Relaxed structures: F-43m InSb(110) on Amm2 BaTiO3(010)

3 cells of InSb(110) on 4 of BaTiO3(010), with [1-1-2] along [100]; the film is strained by +0.5% and −0.6% in the plane and +0.1% along its normal. The learned potential PET-MAD placed the film on the substrate, for up to three pairs of terminations. DFT then relaxed up to 6 Å on each side of the interface, with the rest of the substrate held and the rest of the film rigid, and the same atoms of each slab alone.

The strained slab of F-43m InSb(110) alone (30 In and 30 Sb atoms), relaxed in r2SCAN+rVV10:
60
Lattice="7.9432 0 0 0 11.3665 0 0 0 34.56" pbc="T T F"
Sb 4.524 2.369 6.616
Sb 7.172 6.158 6.615
Sb 1.875 9.948 6.617
In 2.077 1.263 7.439
In 4.725 5.051 7.439
In 7.371 8.839 7.439
In 5.609 1.576 9.122
In 0.314 5.365 9.121
In 2.961 9.153 9.122
Sb 0.333 2.525 9.229
Sb 2.981 6.313 9.229
Sb 5.628 10.103 9.229
In 1.696 1.544 11.503
Sb 4.35 2.5 11.502
In 4.344 5.333 11.503
Sb 6.998 6.289 11.502
In 6.992 9.122 11.503
Sb 1.702 10.078 11.502
In 5.668 1.544 13.814
Sb 0.379 2.5 13.813
In 0.372 5.333 13.814
Sb 3.026 6.289 13.813
In 3.02 9.122 13.814
Sb 5.674 10.078 13.813
In 1.696 1.544 16.125
Sb 4.35 2.5 16.125
In 4.344 5.333 16.125
Sb 6.998 6.289 16.125
In 6.992 9.122 16.125
Sb 1.702 10.078 16.125
In 5.668 1.544 18.436
Sb 0.379 2.5 18.436
In 0.372 5.333 18.436
Sb 3.026 6.289 18.436
In 3.02 9.122 18.436
Sb 5.674 10.078 18.436
In 1.696 1.544 20.747
Sb 4.35 2.5 20.747
In 4.344 5.333 20.747
Sb 6.998 6.289 20.747
In 6.992 9.122 20.747
Sb 1.702 10.078 20.747
In 5.668 1.544 23.058
Sb 0.379 2.5 23.058
In 0.372 5.333 23.058
Sb 3.026 6.289 23.058
In 3.02 9.122 23.058
Sb 5.674 10.078 23.058
Sb 4.311 2.522 25.337
Sb 6.958 6.31 25.337
Sb 1.663 10.099 25.337
In 1.65 1.57 25.425
In 4.298 5.359 25.425
In 6.946 9.147 25.425
In 6.05 1.254 27.115
In 0.755 5.043 27.115
In 3.402 8.832 27.115
Sb 0.547 2.368 27.932
Sb 3.195 6.157 27.932
Sb 5.842 9.945 27.932
